Relaxed point defects in RbMgSb (P63/mmc)

Each is one defect in a periodic cell, named by the atoms that it adds and removes. Nearby atoms may have rearranged, and its site needn't be the most stable one. Unless it was free, the lattice is the bulk crystal's, which may come from another functional.

One Sb vacancy (Mg16Rb16Sb15, charge -3), relaxed in r2SCAN:
47
Lattice="-4.8345 -8.3736 0 -9.669 0 0 0 0 -22.3673" pbc="T T T"
Rb -9.555 -0.068 -22.352
Rb -12.027 -4.099 -22.182
Rb -4.765 -0.053 -22.055
Mg -12.299 -6.959 -19.582
Mg -6.783 -6.6 -19.564
Sb -9.518 -5.534 -19.569
Mg -5.407 -3.946 -19.566
Mg -9.495 -2.725 -19.579
Sb -7.013 -1.536 -19.571
Sb -2.161 -1.156 -19.565
Rb -4.764 -0.052 -17.084
Rb -12.034 -4.105 -16.96
Rb -9.548 -0.063 -16.787
Rb -7.476 -4.087 -16.649
Mg -4.863 -5.56 -14.444
Mg -9.717 -5.62 -13.956
Mg -2.47 -1.372 -13.987
Sb -7.289 -6.971 -13.904
Sb -9.693 -2.782 -13.873
Sb -4.849 -2.791 -13.867
Mg -7.239 -1.36 -13.937
Sb -12.142 -6.951 -13.832
Rb -4.871 -8.303 -11.255
Rb -7.21 -4.228 -11.256
Rb -9.662 -8.359 -11.185
Rb -2.459 -4.187 -11.247
Mg -12.08 -6.966 -8.4
Mg -7.245 -6.962 -8.388
Sb -9.663 -5.563 -8.391
Sb -4.83 -5.568 -8.39
Mg -9.653 -2.77 -8.384
Mg -4.829 -2.772 -8.389
Sb -7.244 -1.382 -8.394
Sb -2.406 -1.381 -8.391
Rb -9.666 -8.356 -5.595
Rb -4.871 -8.3 -5.522
Rb -7.21 -4.23 -5.523
Rb -2.46 -4.193 -5.53
Sb -12.14 -6.953 -2.943
Sb -7.29 -6.969 -2.87
Sb -9.697 -2.781 -2.904
Sb -4.852 -2.79 -2.919
Mg -9.718 -5.619 -2.816
Mg -7.243 -1.361 -2.841
Mg -2.472 -1.37 -2.789
Mg -4.863 -5.56 -2.334
Rb -7.475 -4.083 -0.127

One Sb vacancy (Mg16Rb16Sb15, charge -1), relaxed in r2SCAN:
47
Lattice="-4.8345 -8.3736 0 -9.669 0 0 0 0 -22.3673" pbc="T T T"
Rb -14.427 -8.351 -22.343
Rb -9.717 -8.339 -22.259
Mg -4.902 -3.048 -19.929
Sb -2.397 -1.383 -19.697
Mg -7.136 -6.864 -19.641
Mg -9.607 -2.774 -19.62
Sb -7.212 -1.382 -19.632
Sb -9.655 -5.56 -19.521
Mg -12.334 -6.906 -19.02
Rb -4.858 -0.044 -16.922
Rb -12.015 -4.081 -16.76
Rb -7.191 -4.114 -16.829
Rb -9.76 -0.181 -16.757
Sb -7.251 -6.999 -14.099
Mg -4.796 -5.625 -14.089
Mg -9.666 -5.615 -13.963
Sb -9.661 -2.81 -14.008
Mg -2.436 -1.412 -13.961
Mg -7.239 -1.387 -13.904
Sb -4.837 -2.82 -13.794
Sb -12.069 -6.99 -13.639
Rb -4.868 -8.367 -11.177
Rb -12.068 -4.165 -11.161
Rb -7.23 -4.228 -11.2
Rb -4.778 -0.004 -11.146
Mg -12.057 -6.968 -8.425
Mg -7.222 -6.965 -8.356
Sb -9.636 -5.57 -8.374
Sb -4.806 -5.572 -8.367
Mg -9.636 -2.781 -8.375
Mg -4.807 -2.781 -8.386
Sb -7.223 -1.388 -8.375
Sb -2.384 -1.384 -8.38
Rb -9.681 -8.372 -5.594
Rb -4.826 -8.354 -5.573
Rb -7.233 -4.178 -5.574
Rb -2.434 -4.188 -5.581
Sb -7.281 -6.973 -2.869
Sb -9.702 -2.786 -2.895
Sb -4.859 -2.783 -2.877
Sb -12.121 -6.975 -2.84
Mg -9.699 -5.593 -2.849
Mg -4.87 -5.569 -2.76
Mg -7.271 -1.393 -2.82
Mg -2.455 -1.383 -2.806
Rb -7.41 -4.156 -0.101
Rb -11.998 -4.209 -0.032

One Sb vacancy (Mg16Rb16Sb15, charge +2, atomic moments summing to 0.2 μB), relaxed in r2SCAN:
47
Lattice="-4.8345 -8.3736 0 -9.669 0 0 0 0 -22.3673" pbc="T T T"
Mg -11.815 -7.137 -19.568
Mg -7.406 -7.07 -19.577
Sb -9.646 -5.517 -19.581
Mg -9.655 -2.788 -19.574
Mg -4.836 -2.506 -19.567
Sb -7.304 -1.429 -19.56
Sb -2.346 -1.417 -19.578
Rb -9.622 -8.351 -16.564
Rb -7.347 -4.159 -16.555
Rb -11.985 -4.128 -16.571
Rb -9.69 -0.1 -16.555
Sb -12.111 -6.983 -14.094
Sb -4.855 -2.803 -14.091
Sb -7.272 -6.985 -13.888
Mg -4.856 -5.591 -13.919
Mg -7.265 -1.4 -13.891
Mg -9.693 -5.595 -13.849
Sb -9.69 -2.798 -13.843
Mg -2.444 -1.404 -13.848
Rb -14.494 -8.36 -11.121
Rb -7.236 -4.184 -11.122
Rb -2.435 -4.198 -11.123
Rb -4.843 -0.006 -11.12
Mg -12.07 -6.973 -8.387
Mg -7.237 -6.974 -8.39
Sb -9.644 -5.575 -8.388
Sb -4.806 -5.573 -8.387
Mg -9.654 -2.787 -8.389
Mg -4.818 -2.787 -8.387
Sb -7.222 -1.386 -8.387
Sb -2.392 -1.388 -8.389
Rb -4.828 -8.363 -5.656
Rb -7.24 -4.186 -5.656
Rb -2.434 -4.197 -5.654
Rb -4.842 -0.005 -5.657
Sb -7.274 -6.984 -2.879
Mg -9.694 -5.595 -2.925
Mg -4.857 -5.59 -2.862
Sb -9.691 -2.798 -2.926
Mg -7.267 -1.399 -2.891
Mg -2.444 -1.403 -2.926
Sb -12.113 -6.983 -2.695
Sb -4.857 -2.802 -2.701
Rb -9.63 -8.354 -0.211
Rb -7.343 -4.155 -0.22
Rb -11.993 -4.132 -0.205
Rb -9.687 -0.097 -0.22

One Sb vacancy (Mg16Rb16Sb15, charge -2, atomic moments summing to 0.2 μB), relaxed in r2SCAN:
47
Lattice="-4.8345 -8.3736 0 -9.669 0 0 0 0 -22.3673" pbc="T T T"
Rb -14.35 -8.341 -22.313
Rb -12.02 -4.146 -22.248
Rb -4.778 -0.046 -22.09
Mg -5.251 -3.785 -19.713
Mg -6.874 -6.664 -19.605
Mg -9.51 -2.721 -19.581
Sb -7.043 -1.508 -19.602
Sb -2.199 -1.21 -19.621
Sb -9.528 -5.523 -19.537
Mg -12.238 -6.949 -19.391
Rb -4.757 -0.058 -17.052
Rb -2.375 -4.087 -16.891
Rb -9.622 -0.062 -16.765
Rb -7.345 -4.098 -16.703
Mg -4.836 -5.584 -14.214
Sb -7.283 -6.984 -14.022
Mg -9.713 -5.617 -13.995
Sb -9.696 -2.796 -13.993
Mg -2.465 -1.392 -13.987
Mg -7.253 -1.372 -13.933
Sb -4.857 -2.8 -13.768
Sb -12.12 -6.971 -13.685
Rb -9.655 -8.367 -11.177
Rb -4.883 -8.349 -11.227
Rb -7.245 -4.224 -11.24
Rb -2.431 -4.171 -11.203
Mg -12.076 -6.967 -8.409
Mg -7.237 -6.964 -8.385
Sb -9.652 -5.566 -8.385
Sb -4.824 -5.57 -8.387
Mg -9.651 -2.776 -8.38
Mg -4.826 -2.778 -8.381
Sb -7.241 -1.385 -8.385
Sb -2.399 -1.382 -8.387
Rb -9.674 -8.349 -5.599
Rb -2.441 -4.178 -5.571
Rb -4.884 -8.333 -5.544
Rb -7.255 -4.218 -5.545
Sb -12.151 -6.956 -3.003
Sb -4.869 -2.776 -3.027
Sb -7.306 -6.968 -2.78
Mg -9.735 -5.604 -2.801
Sb -9.719 -2.777 -2.821
Mg -7.269 -1.368 -2.84
Mg -2.479 -1.372 -2.778
Mg -4.88 -5.545 -2.553
Rb -7.486 -4.117 -0.131

One Rb vacancy (Mg16Rb15Sb16, charge -1), relaxed in r2SCAN:
47
Lattice="-4.8345 -8.3736 0 -9.669 0 0 0 0 -22.3673" pbc="T T T"
Sb -9.637 -5.565 -19.791
Mg -7.166 -6.977 -19.694
Mg -9.627 -2.72 -19.689
Sb -2.395 -1.382 -19.717
Mg -12.114 -6.993 -19.623
Mg -4.801 -2.771 -19.482
Sb -4.81 -5.544 -19.238
Sb -7.206 -1.394 -19.233
Rb -9.605 -8.301 -16.817
Rb -12 -4.156 -16.818
Rb -7.332 -4.233 -16.783
Rb -0.057 -0.027 -16.78
Sb -12.112 -6.981 -13.957
Sb -7.281 -6.984 -13.959
Mg -9.701 -5.591 -13.959
Mg -4.856 -5.582 -14.034
Sb -9.698 -2.798 -13.959
Sb -4.859 -2.794 -13.957
Mg -7.272 -1.399 -14.035
Mg -2.449 -1.404 -13.977
Rb -9.67 -8.368 -11.189
Rb -4.837 -8.369 -11.189
Rb -7.254 -4.183 -11.189
Rb -2.418 -4.182 -11.189
Mg -12.058 -6.962 -8.404
Sb -9.648 -5.571 -8.418
Sb -4.809 -5.568 -8.423
Mg -4.806 -2.775 -8.42
Sb -7.226 -1.382 -8.427
Sb -2.396 -1.384 -8.421
Mg -7.235 -6.966 -8.341
Mg -9.651 -2.782 -8.344
Rb -14.447 -8.336 -5.596
Rb -2.509 -4.207 -5.558
Rb -7.173 -4.131 -5.594
Rb -4.905 -0.064 -5.56
Sb -7.3 -6.97 -3.148
Sb -9.696 -2.818 -3.139
Mg -9.705 -5.591 -2.892
Mg -2.394 -1.371 -2.755
Mg -4.882 -5.643 -2.682
Mg -7.34 -1.384 -2.677
Sb -12.112 -6.978 -2.649
Sb -4.871 -2.797 -2.575
Rb -9.669 -8.367 -0.004
Rb -7.252 -4.181 -0.001
Rb -2.418 -4.181 -0.003

One Mg vacancy (Mg15Rb16Sb16, charge -2), loosely relaxed in r2SCAN:
47
Lattice="-4.8345 -8.3736 0 -9.669 0 0 0 0 -22.3673" pbc="T T T"
Rb -12.079 -4.186 -22.279
Rb -7.262 -4.18 -22.275
Rb -9.666 -0.017 -22.274
Rb -4.837 -0.004 -22.287
Sb -9.642 -5.576 -19.609
Sb -4.807 -5.577 -19.583
Sb -7.223 -1.39 -19.564
Sb -2.387 -1.393 -19.607
Mg -12.057 -6.972 -19.444
Mg -7.228 -6.975 -19.449
Mg -9.638 -2.785 -19.37
Mg -4.806 -2.783 -19.444
Rb -4.847 -0.007 -16.609
Rb -2.545 -4.257 -16.479
Rb -4.838 -8.188 -16.445
Rb -7.08 -4.286 -16.432
Sb -7.315 -7.012 -13.999
Sb -12.157 -6.947 -13.964
Mg -9.718 -5.685 -13.982
Sb -9.674 -2.792 -13.998
Sb -4.846 -2.835 -13.967
Mg -2.523 -1.378 -13.983
Mg -7.166 -1.334 -13.972
Rb -4.854 -8.193 -11.51
Rb -7.084 -4.303 -11.526
Rb -2.524 -4.244 -11.461
Rb -4.841 -0.001 -11.344
Mg -9.635 -2.782 -8.587
Mg -12.058 -6.971 -8.52
Mg -7.227 -6.973 -8.509
Mg -4.807 -2.783 -8.519
Sb -9.642 -5.573 -8.37
Sb -4.807 -5.576 -8.362
Sb -7.222 -1.388 -8.375
Sb -2.386 -1.392 -8.371
Rb -12.078 -4.184 -5.688
Rb -7.263 -4.18 -5.687
Rb -9.667 -0.016 -5.687
Rb -4.835 -0.002 -5.679
Sb -12.117 -6.99 -2.796
Sb -7.282 -6.991 -2.798
Mg -9.698 -5.596 -2.795
Mg -4.865 -5.596 -2.797
Sb -9.699 -2.804 -2.798
Sb -4.865 -2.805 -2.795
Mg -7.281 -1.408 -2.798
Mg -2.447 -1.409 -2.796

One Mg vacancy (Mg15Rb16Sb16, charge -1, atomic moments summing to 0.4 μB), relaxed in r2SCAN:
47
Lattice="-4.8345 -8.3736 0 -9.669 0 0 0 0 -22.3673" pbc="T T T"
Rb -12.077 -4.185 -22.316
Rb -7.261 -4.181 -22.314
Rb -9.666 -0.016 -22.314
Rb -4.837 -0.004 -22.321
Sb -9.641 -5.574 -19.561
Sb -4.809 -5.577 -19.571
Sb -2.386 -1.39 -19.56
Mg -12.058 -6.971 -19.497
Mg -7.227 -6.973 -19.503
Mg -4.806 -2.783 -19.498
Sb -7.225 -1.391 -19.538
Mg -9.641 -2.785 -19.431
Rb -4.861 -0.011 -16.726
Rb -4.827 -8.239 -16.578
Rb -7.127 -4.253 -16.573
Rb -2.537 -4.257 -16.609
Sb -7.423 -7.084 -13.989
Sb -12.153 -6.92 -13.976
Mg -9.759 -5.577 -13.979
Sb -9.604 -2.78 -13.988
Sb -4.816 -2.807 -13.979
Mg -2.402 -1.482 -13.981
Mg -7.135 -1.3 -13.978
Rb -4.834 -8.238 -11.377
Rb -7.127 -4.258 -11.385
Rb -2.533 -4.251 -11.341
Rb -4.86 -0.01 -11.231
Mg -12.059 -6.97 -8.462
Mg -7.228 -6.972 -8.457
Mg -9.641 -2.783 -8.528
Mg -4.808 -2.781 -8.459
Sb -9.641 -5.573 -8.415
Sb -4.81 -5.575 -8.375
Sb -7.226 -1.389 -8.408
Sb -2.387 -1.389 -8.416
Rb -12.075 -4.183 -5.648
Rb -7.263 -4.183 -5.648
Rb -9.669 -0.016 -5.647
Rb -4.835 -0.002 -5.641
Sb -12.116 -6.992 -2.796
Sb -7.281 -6.992 -2.796
Mg -9.697 -5.597 -2.795
Mg -4.863 -5.597 -2.797
Sb -9.698 -2.805 -2.796
Sb -4.864 -2.805 -2.795
Mg -7.28 -1.409 -2.797
Mg -2.446 -1.409 -2.795

One interstitial Sb atom (Mg16Rb16Sb17, charge +1), relaxed in r2SCAN:
49
Lattice="-4.8345 -8.3736 0 -9.669 0 0 0 0 -22.3673" pbc="T T T"
Sb -4.527 -5.57 -20.43
Sb -7.166 -1.113 -20.296
Mg -11.43 -6.575 -20.114
Mg -4.722 -2.71 -19.744
Mg -6.837 -6.994 -19.594
Mg -9.491 -2.572 -19.624
Sb -9.138 -5.349 -19.448
Sb -2.328 -1.377 -19.403
Sb -13.295 -7.549 -18.437
Rb -9.872 -8.333 -16.788
Rb -12.135 -4.35 -16.755
Rb -7.537 -4.35 -16.372
Rb -0.766 -0.462 -16.087
Sb -12.355 -7.127 -14.103
Sb -5.065 -2.917 -14.148
Mg -5.069 -5.705 -13.824
Mg -7.481 -1.529 -13.815
Mg -9.96 -5.744 -13.711
Mg -2.721 -1.559 -13.581
Sb -7.521 -7.093 -13.521
Sb -9.914 -2.96 -13.505
Rb -7.379 -4.255 -11.011
Rb -2.567 -4.319 -10.978
Rb -5.025 -0.053 -10.976
Rb -0.116 -0.057 -11.012
Sb -4.9 -5.619 -8.358
Sb -7.316 -1.432 -8.36
Mg -12.147 -7.011 -8.302
Mg -7.325 -7.016 -8.274
Mg -9.74 -2.83 -8.274
Mg -4.892 -2.823 -8.325
Sb -9.738 -5.619 -8.229
Sb -2.487 -1.434 -8.25
Rb -14.442 -8.327 -5.623
Rb -2.491 -4.235 -5.596
Rb -7.188 -4.146 -5.616
Rb -4.915 -0.031 -5.598
Sb -7.181 -6.929 -3.082
Sb -9.596 -2.737 -3.1
Mg -2.368 -1.355 -3.075
Mg -9.61 -5.54 -3.025
Mg -4.756 -5.537 -2.779
Mg -7.179 -1.336 -2.792
Sb -11.998 -6.918 -2.616
Sb -4.77 -2.742 -2.618
Rb -11.776 -3.877 -0.27
Rb -0.047 -0.046 -0.312
Rb -9.271 -8.254 -0.231
Rb -7.3 -4.206 -0.243

One interstitial Sb atom (Mg16Rb16Sb17, charge +3), loosely relaxed in r2SCAN:
49
Lattice="-4.8345 -8.3736 0 -9.669 0 0 0 0 -22.3673" pbc="T T T"
Sb -12.034 -6.981 -20.984
Mg -4.796 -2.77 -19.704
Sb -2.412 -1.389 -19.717
Mg -7.2 -7.019 -19.647
Mg -9.685 -2.736 -19.641
Sb -4.64 -5.721 -19.481
Sb -9.675 -5.583 -19.456
Sb -7.283 -1.213 -19.465
Mg -12.06 -6.966 -17.903
Rb -7.303 -4.221 -16.717
Rb -2.322 -3.741 -16.718
Rb -0.417 -0.241 -16.651
Rb -4.398 -0.137 -16.715
Sb -12.109 -6.983 -15.003
Sb -4.882 -2.806 -14.29
Mg -4.866 -5.606 -14.202
Mg -7.297 -1.396 -14.2
Mg -9.703 -5.589 -14.108
Sb -7.287 -6.998 -13.827
Sb -9.713 -2.793 -13.818
Mg -2.491 -1.426 -13.792
Rb -7.242 -4.175 -11.202
Rb -9.656 -8.364 -11.099
Rb -12.075 -4.17 -11.096
Rb -0.041 -0.017 -11.102
Mg -12.063 -6.967 -8.451
Sb -4.804 -5.571 -8.5
Mg -4.82 -2.784 -8.457
Sb -7.223 -1.379 -8.498
Mg -7.231 -6.951 -8.425
Sb -9.652 -5.575 -8.387
Mg -9.634 -2.788 -8.425
Sb -2.397 -1.386 -8.394
Rb -14.492 -8.362 -5.778
Rb -2.45 -4.198 -5.775
Rb -4.86 -0.02 -5.777
Rb -7.214 -4.161 -5.716
Sb -7.283 -6.996 -3.098
Sb -9.705 -2.796 -3.103
Mg -2.477 -1.425 -3.111
Mg -9.692 -5.586 -2.877
Mg -4.882 -5.589 -2.758
Mg -7.286 -1.421 -2.754
Sb -4.867 -2.804 -2.562
Sb -12.133 -6.993 -2.111
Rb -0.349 -0.211 -0.306
Rb -4.469 -0.047 -0.25
Rb -2.287 -3.853 -0.232
Rb -7.331 -4.221 -0.147

One interstitial Sb atom (Mg16Rb16Sb17, charge -1), loosely relaxed in r2SCAN:
49
Lattice="-4.8345 -8.3736 0 -9.669 0 0 0 0 -22.3673" pbc="T T T"
Rb -2.408 -3.848 -22.192
Rb -4.549 -0.156 -22.194
Rb -0.3 -0.173 -22.159
Mg -12.056 -6.968 -19.706
Sb -4.815 -5.576 -19.542
Sb -7.23 -1.395 -19.537
Mg -7.234 -6.943 -19.367
Mg -9.624 -2.803 -19.364
Mg -4.833 -2.798 -19.427
Sb -9.651 -5.579 -19.277
Sb -2.396 -1.391 -19.179
Rb -14.41 -8.319 -16.733
Rb -2.462 -4.258 -16.704
Rb -7.212 -4.164 -16.689
Rb -4.915 -0.007 -16.704
Sb -7.27 -6.983 -13.968
Mg -9.683 -5.585 -13.951
Sb -9.689 -2.794 -13.969
Mg -2.429 -1.397 -13.958
Sb -12.108 -6.985 -13.896
Mg -4.862 -5.593 -13.914
Sb -4.854 -2.797 -13.899
Mg -7.278 -1.407 -13.914
Rb -9.707 -8.361 -11.153
Rb -12.095 -4.225 -11.153
Rb -7.244 -4.18 -11.167
Rb -14.455 -8.343 -11.134
Sb -2.396 -1.387 -8.625
Mg -7.231 -6.941 -8.456
Sb -9.647 -5.573 -8.519
Mg -9.624 -2.796 -8.456
Mg -4.835 -2.795 -8.432
Sb -4.815 -5.574 -8.345
Sb -7.23 -1.389 -8.348
Mg -12.058 -6.965 -8.198
Rb -2.413 -3.881 -5.651
Rb -0.276 -0.155 -5.673
Rb -4.576 -0.139 -5.648
Rb -7.253 -4.187 -5.404
Sb -12.113 -6.98 -4.137
Mg -2.441 -1.401 -2.75
Sb -7.274 -6.981 -2.731
Mg -9.858 -5.68 -2.712
Mg -4.684 -5.698 -2.714
Sb -9.689 -2.795 -2.734
Sb -4.85 -2.79 -2.733
Mg -7.288 -1.195 -2.719
Sb -12.123 -6.988 -1.264
Rb -7.249 -4.186 -0.064

One interstitial Sb atom (Mg16Rb16Sb17, charge -3), loosely relaxed in r2SCAN:
49
Lattice="-4.8345 -8.3736 0 -9.669 0 0 0 0 -22.3673" pbc="T T T"
Rb -2.401 -3.774 -22.214
Rb -4.466 -0.198 -22.228
Rb -0.331 -0.193 -22.175
Mg -12.065 -6.97 -20.282
Mg -7.236 -6.908 -19.422
Sb -9.661 -5.576 -19.398
Sb -4.796 -5.603 -19.377
Mg -9.603 -2.812 -19.419
Mg -4.887 -2.822 -19.429
Sb -7.252 -1.36 -19.377
Sb -2.415 -1.392 -19.255
Rb -14.434 -8.326 -16.774
Rb -9.772 -8.315 -16.786
Rb -12.093 -4.293 -16.784
Rb -7.256 -4.186 -16.705
Sb -12.122 -6.986 -13.923
Sb -7.289 -6.989 -13.916
Mg -9.702 -5.589 -13.923
Mg -4.874 -5.591 -13.92
Sb -9.708 -2.799 -13.916
Sb -4.87 -2.799 -13.917
Mg -7.289 -1.409 -13.922
Mg -2.454 -1.406 -13.916
Rb -14.426 -8.326 -11.063
Rb -9.771 -8.314 -11.055
Rb -12.088 -4.297 -11.056
Rb -7.255 -4.186 -11.134
Sb -2.408 -1.393 -8.589
Sb -4.795 -5.6 -8.471
Sb -7.247 -1.363 -8.468
Mg -7.232 -6.909 -8.423
Sb -9.66 -5.579 -8.447
Mg -9.599 -2.813 -8.425
Mg -4.88 -2.821 -8.419
Mg -12.068 -6.972 -7.564
Rb -0.354 -0.208 -5.678
Rb -2.4 -3.763 -5.638
Rb -4.458 -0.201 -5.626
Rb -7.231 -4.179 -5.326
Sb -12.082 -6.976 -4.588
Mg -2.425 -1.4 -2.756
Sb -7.252 -6.971 -2.731
Mg -10.062 -5.806 -2.73
Mg -4.434 -5.83 -2.74
Sb -9.666 -2.795 -2.73
Sb -4.845 -2.796 -2.74
Mg -7.272 -0.928 -2.739
Sb -12.081 -6.977 -0.886
Rb -7.226 -4.178 -0.164

One interstitial Sb atom (Mg16Rb16Sb17, charge +2, atomic moments summing to 0.4 μB), relaxed in r2SCAN:
49
Lattice="-4.8345 -8.3736 0 -9.669 0 0 0 0 -22.3673" pbc="T T T"
Sb -12.25 -7.072 -20.527
Sb -2.421 -1.383 -19.912
Mg -7.229 -6.996 -19.658
Mg -9.69 -2.75 -19.66
Mg -4.808 -2.767 -19.659
Sb -9.649 -5.547 -19.422
Sb -7.311 -1.318 -19.171
Sb -4.764 -5.664 -19.13
Mg -11.954 -6.919 -17.748
Rb -7.299 -4.212 -16.692
Rb -2.291 -3.681 -16.724
Rb -0.388 -0.237 -16.663
Rb -4.328 -0.149 -16.718
Sb -12.052 -6.963 -14.887
Mg -4.829 -5.588 -14.193
Sb -4.835 -2.794 -14.228
Mg -7.251 -1.391 -14.184
Mg -9.648 -5.57 -14.071
Sb -7.238 -6.986 -13.797
Sb -9.67 -2.775 -13.786
Mg -2.443 -1.41 -13.772
Rb -7.218 -4.17 -11.175
Rb -9.661 -8.368 -11.099
Rb -12.077 -4.183 -11.096
Rb -0.01 -0.005 -11.083
Sb -4.804 -5.573 -8.496
Sb -7.222 -1.383 -8.495
Mg -12.06 -6.969 -8.421
Mg -7.229 -6.961 -8.411
Sb -9.648 -5.576 -8.417
Mg -9.639 -2.786 -8.41
Mg -4.812 -2.784 -8.436
Sb -2.395 -1.388 -8.417
Rb -14.483 -8.356 -5.728
Rb -7.224 -4.168 -5.731
Rb -2.461 -4.21 -5.73
Rb -4.875 -0.025 -5.731
Sb -7.296 -6.991 -3.064
Mg -9.718 -5.603 -3.053
Sb -9.711 -2.809 -3.069
Mg -2.477 -1.421 -3.051
Mg -7.29 -1.408 -2.954
Mg -4.874 -5.595 -2.95
Sb -12.131 -6.992 -2.809
Sb -4.888 -2.811 -2.72
Rb -0.172 -0.104 -0.415
Rb -9.588 -8.329 -0.294
Rb -7.368 -4.238 -0.275
Rb -12.011 -4.124 -0.299

One interstitial Sb atom (Mg16Rb16Sb17, charge -2, atomic moments summing to 0.4 μB), relaxed in r2SCAN:
49
Lattice="-4.8345 -8.3736 0 -9.669 0 0 0 0 -22.3673" pbc="T T T"
Rb -2.408 -3.781 -22.212
Rb -4.479 -0.193 -22.22
Rb -0.326 -0.188 -22.172
Mg -12.051 -6.962 -20.163
Sb -4.805 -5.588 -19.528
Mg -4.86 -2.809 -19.47
Sb -7.24 -1.376 -19.523
Mg -7.238 -6.925 -19.431
Sb -9.664 -5.581 -19.361
Mg -9.615 -2.808 -19.431
Sb -2.406 -1.392 -19.228
Rb -14.397 -8.308 -16.794
Rb -9.787 -8.348 -16.771
Rb -12.125 -4.299 -16.771
Rb -7.241 -4.178 -16.715
Sb -7.286 -6.991 -13.97
Sb -9.704 -2.802 -13.968
Sb -12.122 -6.991 -13.896
Mg -9.699 -5.593 -13.938
Mg -4.875 -5.595 -13.915
Sb -4.869 -2.803 -13.886
Mg -7.29 -1.413 -13.914
Mg -2.447 -1.406 -13.936
Rb -14.416 -8.32 -11.055
Rb -9.767 -8.335 -11.068
Rb -12.104 -4.288 -11.069
Rb -7.261 -4.19 -11.133
Sb -2.403 -1.39 -8.59
Mg -7.233 -6.923 -8.399
Sb -9.658 -5.578 -8.449
Mg -9.612 -2.806 -8.401
Mg -4.861 -2.811 -8.387
Sb -7.239 -1.373 -8.352
Sb -4.8 -5.59 -8.349
Mg -12.052 -6.964 -7.683
Rb -0.326 -0.189 -5.669
Rb -2.411 -3.796 -5.63
Rb -4.498 -0.187 -5.62
Rb -7.229 -4.176 -5.375
Sb -12.093 -6.975 -4.381
Sb -7.257 -6.968 -2.729
Mg -4.572 -5.753 -2.742
Mg -9.929 -5.723 -2.735
Sb -9.67 -2.792 -2.73
Sb -4.847 -2.792 -2.732
Mg -2.429 -1.395 -2.729
Mg -7.276 -1.081 -2.742
Sb -12.086 -6.975 -1.101
Rb -7.229 -4.177 -0.104

One interstitial Rb atom (Mg16Rb17Sb16, charge +1), relaxed in r2SCAN:
49
Lattice="-4.8345 -8.3736 0 -9.669 0 0 0 0 -22.3673" pbc="T T T"
Rb -7.279 -4.217 -22.317
Rb -12.579 -7.234 -21.19
Sb -2.302 -1.36 -19.798
Sb -9.656 -5.604 -19.625
Mg -9.504 -2.765 -19.466
Mg -7.12 -6.891 -19.443
Mg -4.764 -2.792 -19.215
Sb -7.152 -1.385 -18.738
Sb -4.756 -5.549 -18.649
Mg -11.954 -6.944 -17.953
Rb -2.174 -3.744 -16.663
Rb -4.303 -0.069 -16.663
Rb -7.455 -4.304 -16.613
Rb -0.281 -0.217 -16.62
Sb -11.96 -6.938 -14.819
Mg -4.761 -5.562 -14.367
Mg -7.169 -1.382 -14.306
Sb -4.753 -2.774 -14.11
Mg -9.604 -5.578 -13.956
Sb -7.159 -6.967 -13.726
Sb -9.588 -2.764 -13.696
Mg -2.368 -1.395 -13.704
Rb -2.482 -4.265 -11.265
Rb -7.108 -4.144 -11.278
Rb -4.89 -0.059 -11.256
Rb -14.387 -8.324 -11.236
Mg -7.248 -7.006 -8.562
Sb -9.667 -5.619 -8.605
Mg -9.662 -2.828 -8.575
Sb -2.41 -1.428 -8.561
Mg -12.073 -7.007 -8.493
Mg -4.818 -2.817 -8.487
Sb -4.821 -5.612 -8.427
Sb -7.24 -1.424 -8.442
Rb -12.113 -4.291 -5.805
Rb -7.295 -4.231 -5.769
Rb -4.921 -0.013 -5.803
Rb -0.03 -0.045 -5.782
Sb -7.381 -7.066 -3.166
Sb -9.793 -2.883 -3.168
Mg -2.597 -1.515 -3.161
Mg -9.787 -5.671 -2.927
Mg -4.955 -5.655 -2.884
Mg -7.359 -1.485 -2.877
Sb -4.957 -2.879 -2.622
Sb -12.214 -7.064 -2.549
Rb -0.559 -0.347 -0.521
Rb -2.314 -3.999 -0.071
Rb -4.63 -0.047 -0.03

One interstitial Mg atom (Mg17Rb16Sb16, charge +2), relaxed in r2SCAN:
49
Lattice="-4.8345 -8.3736 0 -9.669 0 0 0 0 -22.3673" pbc="T T T"
Rb -7.268 -4.199 -22.353
Mg -12.08 -6.974 -21.109
Mg -7.203 -6.954 -19.628
Sb -4.651 -5.676 -19.638
Sb -9.759 -5.636 -19.62
Mg -9.626 -2.766 -19.626
Mg -4.818 -2.782 -19.644
Sb -2.385 -1.378 -19.627
Sb -7.244 -1.204 -19.64
Mg -12.09 -6.986 -18.15
Rb -7.271 -4.197 -16.906
Rb -2.342 -3.793 -16.811
Rb -4.451 -0.125 -16.808
Rb -0.384 -0.222 -16.737
Sb -12.12 -6.991 -15.095
Mg -4.863 -5.62 -14.28
Sb -4.893 -2.817 -14.313
Mg -7.305 -1.391 -14.28
Mg -9.713 -5.6 -14.196
Mg -2.495 -1.432 -13.882
Sb -7.291 -7.001 -13.844
Sb -9.716 -2.802 -13.841
Rb -7.232 -4.172 -11.255
Rb -2.423 -4.178 -11.152
Rb -4.833 -0.006 -11.153
Rb -0.045 -0.022 -11.147
Sb -4.805 -5.575 -8.485
Mg -4.823 -2.788 -8.453
Sb -7.226 -1.382 -8.488
Mg -12.064 -6.97 -8.448
Mg -7.236 -6.954 -8.427
Sb -9.655 -5.579 -8.385
Mg -9.636 -2.794 -8.427
Sb -2.4 -1.391 -8.399
Rb -2.445 -4.188 -5.719
Rb -4.852 -0.023 -5.718
Rb -0.005 -0.001 -5.736
Rb -7.211 -4.159 -5.636
Sb -7.265 -6.989 -3.053
Sb -9.689 -2.788 -3.054
Mg -2.47 -1.42 -3.016
Mg -9.691 -5.589 -2.716
Mg -4.843 -5.608 -2.599
Sb -4.871 -2.806 -2.564
Mg -7.282 -1.381 -2.598
Sb -12.094 -6.977 -1.803
Rb -0.366 -0.211 -0.151
Rb -2.309 -3.786 -0.091
Rb -4.433 -0.099 -0.091
